Relaxed structures from a DFT study of the reaction CH3* → CH3(g) (desorption of a radical) at a surface Ga atom on otherwise clean GaAs(110)

They can include metastable forms and reference structures, such as a clean host or a free molecule. Learned potentials proposed many of the starting structures, and made any amorphous part.

A slab (As30CGa30H15, net moment 1 μB), relaxed in r2SCAN+rVV10 with the first 24 atoms held:
76
Lattice="11.9806 0 0 0 11.2954 0 0 0 25" pbc="T T F"
H 0 0.529 6.033
H 3.994 0.529 6.033
H 7.987 0.529 6.033
H 1.997 3.73 6
H 5.99 3.73 6
H 9.984 3.73 6
H 0 6.176 6.033
H 3.994 6.176 6.033
H 7.987 6.176 6.033
H 1.997 9.378 6
H 5.99 9.378 6
H 9.984 9.378 6
As 0 1.412 7.282
As 3.994 1.412 7.282
As 7.987 1.412 7.282
Ga 1.997 2.824 7.282
Ga 5.99 2.824 7.282
Ga 9.984 2.824 7.282
As 0 7.06 7.282
As 3.994 7.06 7.282
As 7.987 7.06 7.282
Ga 1.997 8.472 7.282
Ga 5.99 8.472 7.282
Ga 9.984 8.472 7.282
Ga 0.003 5.574 9.24
Ga 3.998 5.571 9.241
Ga 7.976 5.574 9.244
Ga 0.001 11.221 9.244
Ga 3.996 11.226 9.245
Ga 7.987 11.214 9.228
As 1.998 4.162 9.294
As 5.989 4.153 9.306
As 9.982 4.17 9.286
As 2.001 9.81 9.29
As 5.989 9.806 9.294
As 9.985 9.804 9.294
As 7.984 1.337 11.225
As 0.003 1.326 11.264
As 3.992 1.324 11.264
Ga 2.002 2.749 11.271
Ga 5.979 2.749 11.301
Ga 9.989 2.745 11.25
As 0.005 6.966 11.26
As 3.993 6.953 11.27
As 7.979 6.953 11.279
Ga 2 8.389 11.259
Ga 5.983 8.381 11.263
Ga 9.979 8.374 11.26
As 9.989 4.204 13.232
As 2.008 9.837 13.239
As 5.967 9.832 13.248
As 9.983 9.827 13.245
Ga 7.972 11.218 13.241
Ga 3.991 -0.001 13.348
As 5.994 4.097 13.327
As 2.009 4.165 13.28
Ga 0.023 5.603 13.326
Ga 4.027 5.576 13.338
Ga 0.002 11.239 13.316
Ga 7.941 5.577 13.352
Ga 10.095 2.383 14.801
Ga 1.996 8.008 14.801
Ga 5.99 8.004 14.818
Ga 9.986 7.992 14.806
Ga 2.006 2.322 14.854
As 7.913 1.442 15.142
Ga 5.756 2.771 15.425
As 0.01 1.122 15.501
As 3.961 1.115 15.508
As 0.005 6.814 15.477
As 3.988 6.823 15.475
As 7.99 6.823 15.488
C 5.946 3.8 17.087
H 6.851 4.409 17.074
H 5.084 4.456 17.22
H 5.992 3.102 17.925
